Relaxed point defects in MgGa2S4 (C2/c)

Each is one defect in a periodic cell, named by the atoms that it adds and removes. Nearby atoms may have rearranged, and its site needn't be the most stable one. Unless it was free, the lattice is the bulk crystal's, which may come from another functional.

Ga in place of one Mg atom (Ga61Mg29S120, charge +1), relaxed in r2SCAN:
210
Lattice="14.9053 0 -6.0589 -2.3417 -11.3149 -12.1604 -2.3417 11.3149 -12.1604" pbc="T T T"
Ga 9.712 1.011 -28.856
S 10.583 -0.91 -27.501
S 7.865 1.007 -27.294
Mg 8.694 -1.004 -25.803
Mg 8.695 2.963 -25.799
Ga 4.742 -0.908 -25.002
S 9.612 -2.992 -24.439
S 9.573 1.002 -24.43
S 3.415 -2.666 -24.298
S -0.058 -0.911 -24.324
S 3.516 0.919 -24.293
S 9.836 4.902 -24.342
S 6.777 -0.979 -24.201
S 6.754 2.978 -24.2
Ga -1.262 0.914 -23.6
Mg 7.665 -2.935 -22.795
Mg 7.666 0.995 -22.771
Mg 7.659 4.943 -22.789
Ga 3.411 4.537 -22.156
Ga 9.842 -6.773 -22.15
Ga 3.671 -2.834 -21.977
Ga 3.723 0.911 -21.962
S 8.559 -1.001 -21.39
S 8.579 2.999 -21.387
S 8.81 -4.904 -21.298
S 2.243 -4.467 -21.338
S -0.979 -2.662 -21.293
S 11.92 -2.67 -21.275
S 2.497 -0.922 -21.257
S -1.045 0.917 -21.289
S 11.806 0.919 -21.278
S 2.386 2.67 -21.256
S 8.68 6.842 -21.341
S 11.926 -6.413 -21.218
S 5.732 -2.992 -21.159
S 5.498 4.905 -21.245
S 5.75 0.997 -21.147
Ga -2.281 -0.897 -20.577
Ga 10.58 -0.914 -20.558
Ga -2.218 2.812 -20.562
Ga 10.632 2.832 -20.55
Ga 10.89 -4.534 -20.374
Mg 6.639 -4.946 -19.756
Mg 6.644 -0.997 -19.747
Mg 6.642 2.939 -19.746
Ga 2.392 -4.538 -19.117
Ga 8.831 6.768 -19.123
Ga 9.076 -8.503 -18.938
Ga 2.707 -0.914 -18.928
Ga 2.653 2.833 -18.939
S 7.714 -6.833 -18.295
S 1.358 -6.409 -18.257
S 7.556 -3.004 -18.348
S -2.087 -0.916 -18.263
S 7.536 0.997 -18.349
S -1.97 2.667 -18.258
S 1.225 4.469 -18.303
S 7.79 4.916 -18.255
S 4.482 -4.913 -18.207
S -1.825 -4.472 -18.161
S 11.023 -4.484 -18.153
S 1.366 -2.671 -18.218
S 10.784 -0.924 -18.233
S 1.479 0.919 -18.222
S 10.896 2.672 -18.236
S 10.916 6.41 -18.199
S 4.614 6.848 -18.164
S 7.834 8.653 -18.209
S 11.152 -8.388 -18.062
S 4.733 -0.999 -18.11
S 4.709 2.997 -18.111
S 11.178 10.404 -18.058
Ga -3.245 -2.837 -17.527
Ga 9.607 -2.833 -17.509
Ga -3.308 0.915 -17.536
Ga 9.558 0.912 -17.519
Ga 3.186 8.481 -17.524
Ga -2.985 4.542 -17.352
Ga 3.444 -6.777 -17.346
Ga 9.872 4.539 -17.333
Mg -0.803 -6.372 -16.712
Mg 12.047 -6.344 -16.7
Mg 5.62 -2.94 -16.71
Mg 5.622 0.994 -16.708
Mg 5.619 4.948 -16.71
Mg 12.049 8.356 -16.702
Ga 7.819 -6.774 -16.07
Ga 1.368 4.537 -16.082
Ga 8.12 -10.402 -15.902
Ga 1.632 -2.835 -15.903
Ga 1.685 0.911 -15.894
Ga 8.071 8.479 -15.891
S 12.952 -8.388 -15.334
S 0.102 -8.336 -15.3
S 0.207 -4.477 -15.265
S 6.513 -1.002 -15.309
S 6.533 2.999 -15.308
S 6.65 6.85 -15.258
S 3.34 -10.396 -15.208
S 6.807 -8.653 -15.173
S 9.908 -6.408 -15.154
S 6.777 -4.919 -15.214
S 13.081 -4.485 -15.248
S 9.882 -2.668 -15.196
S 0.457 -0.923 -15.185
S 9.765 0.921 -15.193
S 0.344 2.668 -15.184
S 3.453 4.913 -15.167
S 0.33 6.41 -15.223
S 3.442 8.649 -15.203
S 6.915 10.404 -15.177
S 3.589 -6.852 -15.123
S 3.687 -3.003 -15.071
S 3.709 0.996 -15.071
S -2.849 4.468 -15.135
S 10.009 4.473 -15.114
S -2.755 8.323 -15.063
S 10.134 8.329 -15.066
Ga 2.168 -8.486 -14.493
Ga 8.537 -0.912 -14.484
Ga 8.587 2.832 -14.473
Ga 2.114 10.407 -14.499
Ga 8.859 -4.532 -14.296
Ga 2.416 6.776 -14.308
Mg -1.834 -8.35 -13.698
Mg 4.598 -4.95 -13.67
Mg 4.599 -0.997 -13.67
Mg 4.599 2.938 -13.67
Mg -1.827 6.356 -13.681
Mg 11.025 6.356 -13.66
Ga 0.336 -4.533 -13.045
Ga 13.213 -4.534 -13.026
Ga 6.782 6.776 -13.034
Ga 0.661 -0.912 -12.857
Ga 0.611 2.832 -12.868
Ga 13.472 2.832 -12.85
Ga 7.03 -8.487 -12.848
Ga 13.524 -0.914 -12.842
S 5.51 -3.003 -12.27
S 5.488 0.996 -12.27
S -0.937 8.33 -12.276
S -1.009 -10.307 -12.204
S 2.392 -8.652 -12.167
S 5.609 -6.853 -12.219
S -0.712 -6.408 -12.185
S 8.741 -0.923 -12.157
S 8.854 2.668 -12.158
S -0.812 4.473 -12.228
S 12.048 4.467 -12.206
S 5.744 4.913 -12.174
S 2.419 -4.918 -12.128
S 8.99 -4.477 -12.076
S -0.685 -2.668 -12.144
S 12.183 -2.67 -12.125
S -0.567 0.921 -12.148
S 12.299 0.919 -12.121
S 8.868 6.409 -12.119
S 2.548 6.85 -12.084
S 2.684 -1.002 -12.032
S 2.664 2.999 -12.033
Ga 1.127 8.479 -11.451
Ga 7.566 -2.834 -11.438
Ga 7.513 0.911 -11.448
Ga 1.378 -6.773 -11.271
Ga 7.83 4.537 -11.26
Mg 3.577 -2.939 -10.632
Mg 3.575 0.994 -10.632
Mg 3.578 4.948 -10.631
Ga -0.675 4.538 -10.008
Ga -0.409 -2.833 -9.832
Ga 12.443 -2.837 -9.814
Ga -0.36 0.912 -9.822
Ga 12.508 0.915 -9.804
S 4.465 -0.999 -9.231
S 4.489 2.997 -9.23
S 4.715 -4.913 -9.135
S 7.831 -2.671 -9.123
S -1.587 -0.924 -9.108
S 11.286 -0.916 -9.077
S 7.719 0.919 -9.12
S -1.698 2.671 -9.105
S 11.169 2.666 -9.082
S 1.407 4.916 -9.086
S -1.719 6.409 -9.142
S 1.485 -6.832 -9.046
S 1.642 -3.003 -8.993
S 1.661 0.997 -8.991
S 7.973 4.468 -9.038
Ga 6.491 -0.914 -8.413
Ga 6.545 2.832 -8.403
Ga 6.805 -4.539 -8.224
Ga 0.365 6.768 -8.219
Mg 2.559 -4.945 -7.585
Mg 2.554 -0.996 -7.594
Mg 2.556 2.939 -7.595
Ga 11.479 -0.898 -6.764
S 3.467 -2.991 -6.182
S 3.448 0.997 -6.193
S 6.701 -0.922 -6.084
S 10.243 0.917 -6.052
S 6.812 2.67 -6.085
S 0.387 -4.903 -6.043
S 0.639 -1 -5.951
S 0.62 2.999 -5.954
Ga 5.476 0.911 -5.379
Mg 1.532 0.996 -4.569
Mg 1.534 -2.934 -4.546
S 2.42 -0.978 -3.14
S -0.374 1.003 -2.909
Mg 0.503 -1.004 -1.538

Mg in place of one Ga atom (Ga59Mg31S120, charge -1), relaxed in r2SCAN:
210
Lattice="14.9053 0 -6.0589 -2.3417 -11.3149 -12.1604 -2.3417 11.3149 -12.1604" pbc="T T T"
Mg 9.715 1.004 -28.854
S 10.607 -1.003 -27.465
S 7.806 1.009 -27.208
Mg 8.693 -0.998 -25.828
Mg 8.737 2.949 -25.77
Ga 4.752 -0.915 -25.008
S 9.6 -3 -24.428
S 9.585 0.955 -24.416
S 3.411 -2.671 -24.296
S -0.034 -0.925 -24.333
S 3.52 0.91 -24.297
S 9.799 4.789 -24.282
S 6.777 -1.004 -24.186
S 6.743 2.978 -24.178
Ga -1.259 0.91 -23.62
Mg 7.668 -2.941 -22.788
Mg 7.673 0.992 -22.781
Mg 7.737 4.915 -22.784
Ga 9.842 -6.776 -22.155
Ga 3.422 4.542 -22.157
Ga 3.678 -2.834 -21.981
Ga 3.732 0.911 -21.971
S 8.556 -1.007 -21.382
S 8.791 -4.911 -21.31
S 2.259 -4.475 -21.343
S -0.938 -2.674 -21.296
S 11.916 -2.668 -21.287
S 2.504 -0.924 -21.261
S -1.051 0.913 -21.297
S 11.812 0.92 -21.271
S 2.4 2.666 -21.259
S 8.567 2.963 -21.339
S 8.679 6.858 -21.329
S 11.927 -6.398 -21.244
S 5.509 4.908 -21.244
S 5.732 -3.001 -21.149
S 5.754 0.987 -21.142
Ga -2.274 -0.915 -20.582
Ga 10.585 -0.909 -20.566
Ga -2.223 2.836 -20.565
Ga 10.64 2.839 -20.548
Ga 10.875 -4.53 -20.396
Mg 6.65 -4.951 -19.744
Mg 6.648 -1 -19.742
Mg 6.64 2.935 -19.737
Ga 2.397 -4.542 -19.122
Ga 8.828 6.782 -19.118
Ga 9.092 -8.474 -18.925
Ga 2.709 -0.917 -18.934
Ga 2.662 2.835 -18.943
S 7.657 -6.845 -18.29
S 1.359 -6.409 -18.267
S 7.555 -2.998 -18.343
S -2.064 -0.926 -18.258
S 7.533 0.989 -18.336
S -1.962 2.663 -18.255
S 1.251 4.467 -18.307
S 4.481 -4.915 -18.205
S -1.83 -4.473 -18.175
S 11.008 -4.481 -18.188
S 1.37 -2.674 -18.227
S 10.791 -0.919 -18.239
S 1.488 0.918 -18.232
S 10.901 2.668 -18.226
S 7.786 4.916 -18.249
S 10.91 6.403 -18.192
S 4.608 6.848 -18.162
S 7.809 8.655 -18.205
S 11.149 -8.307 -18.101
S 4.733 -1.004 -18.108
S 4.716 2.989 -18.106
S 11.165 10.327 -18.088
Ga -3.248 -2.828 -17.54
Ga 9.618 -2.836 -17.519
Ga -3.29 0.915 -17.545
Ga 9.564 0.911 -17.524
Ga 3.179 8.483 -17.525
Ga -3.003 4.562 -17.368
Ga 3.442 -6.782 -17.347
Ga 9.871 4.537 -17.338
Mg -0.808 -6.368 -16.721
Mg 12.1 -6.334 -16.708
Mg 5.628 -2.945 -16.704
Mg 5.624 0.991 -16.705
Mg 5.62 4.951 -16.713
Mg 12.054 8.375 -16.706
Ga 7.813 -6.773 -16.066
Ga 1.365 4.54 -16.087
Ga 8.126 -10.393 -15.873
Ga 1.634 -2.829 -15.91
Ga 1.687 0.915 -15.905
Ga 8.063 8.482 -15.896
S 13.038 -4.477 -15.362
S 0.104 -8.331 -15.333
S 12.975 -8.33 -15.306
S 0.225 -4.477 -15.282
S 6.511 -0.999 -15.306
S 6.534 3 -15.307
S 6.641 6.843 -15.256
S 3.328 -10.4 -15.208
S 6.778 -8.643 -15.168
S 9.891 -6.408 -15.16
S 6.769 -4.907 -15.207
S 9.879 -2.668 -15.203
S 0.464 -0.914 -15.195
S 9.763 0.92 -15.195
S 0.35 2.664 -15.181
S 3.459 4.907 -15.169
S 0.349 6.404 -15.211
S 3.447 8.647 -15.205
S 6.896 10.398 -15.174
S 3.577 -6.846 -15.126
S 3.689 -2.999 -15.077
S 3.71 0.995 -15.073
S -2.843 4.458 -15.132
S 10.005 4.474 -15.115
S -2.766 8.33 -15.071
S 10.119 8.316 -15.065
Ga 2.155 -8.486 -14.486
Ga 8.541 -0.92 -14.488
Ga 8.59 2.831 -14.476
Ga 2.094 10.398 -14.5
Ga 8.869 -4.544 -14.294
Ga 2.424 6.774 -14.304
Mg -1.83 -8.378 -13.688
Mg 4.605 -4.951 -13.669
Mg 4.601 -0.999 -13.67
Mg 4.595 2.941 -13.677
Mg -1.846 6.363 -13.704
Mg 11.031 6.366 -13.667
Ga 0.353 -4.537 -13.055
Mg 13.182 -4.527 -13.022
Ga 6.779 6.777 -13.036
Ga 7.04 -8.486 -12.852
Ga 0.665 -0.918 -12.865
Ga 0.606 2.832 -12.865
Ga 13.482 -0.92 -12.813
Ga 13.472 2.839 -12.842
S -0.941 -10.327 -12.287
S 5.506 -2.998 -12.262
S 5.486 1.003 -12.273
S -0.92 8.309 -12.283
S 2.427 -8.655 -12.175
S 5.612 -6.851 -12.218
S -0.669 -6.423 -12.227
S -0.67 -2.663 -12.187
S 8.732 -0.921 -12.161
S -0.559 0.916 -12.151
S 8.85 2.667 -12.159
S -0.806 4.479 -12.229
S 12.058 4.492 -12.216
S 5.741 4.911 -12.177
S 2.439 -4.914 -12.136
S 8.976 -4.491 -12.071
S 12.099 -2.567 -12.075
S 12.295 0.959 -12.119
S 8.863 6.404 -12.122
S 2.569 6.847 -12.082
S 2.691 -0.996 -12.041
S 2.666 3 -12.039
Ga 7.51 0.907 -11.451
Ga 1.135 8.478 -11.451
Ga 7.57 -2.844 -11.442
Ga 1.399 -6.78 -11.275
Ga 7.827 4.537 -11.262
Mg 3.563 -2.946 -10.625
Mg 3.571 0.992 -10.637
Mg 3.575 4.949 -10.636
Ga -0.67 4.532 -10.009
Ga -0.451 -2.881 -9.857
Ga 12.428 -2.796 -9.828
Ga -0.371 0.895 -9.814
Ga 12.49 0.925 -9.797
S 4.463 -0.996 -9.235
S 4.488 2.997 -9.236
S -1.709 6.401 -9.151
S 1.554 -6.857 -9.059
S 4.717 -4.918 -9.129
S 7.828 -2.671 -9.123
S -1.582 -0.923 -9.1
S 11.258 -0.888 -9.058
S 7.713 0.92 -9.123
S -1.693 2.672 -9.1
S 11.156 2.685 -9.08
S 1.415 4.911 -9.092
S 1.624 -2.998 -9.017
S 1.662 1.001 -9.003
S 7.96 4.474 -9.04
Ga 6.488 -0.918 -8.413
Ga 6.543 2.831 -8.402
Ga 6.805 -4.544 -8.225
Ga 0.375 6.777 -8.235
Mg 2.501 -4.945 -7.565
Mg 2.53 -1.008 -7.607
Mg 2.552 2.933 -7.599
Ga 11.483 -0.895 -6.755
S 3.473 -2.985 -6.198
S 3.444 0.992 -6.204
S 6.701 -0.919 -6.085
S 6.805 2.665 -6.087
S 0.476 -4.939 -5.989
S 0.627 -0.995 -5.965
S 10.257 0.932 -6.035
S 0.627 3.003 -5.961
Ga 5.465 0.907 -5.375
Mg 1.493 -2.983 -4.583
Mg 1.523 0.977 -4.57
S 2.417 -1.018 -3.169
S -0.383 1.001 -2.922
Mg 0.503 -1.002 -1.53
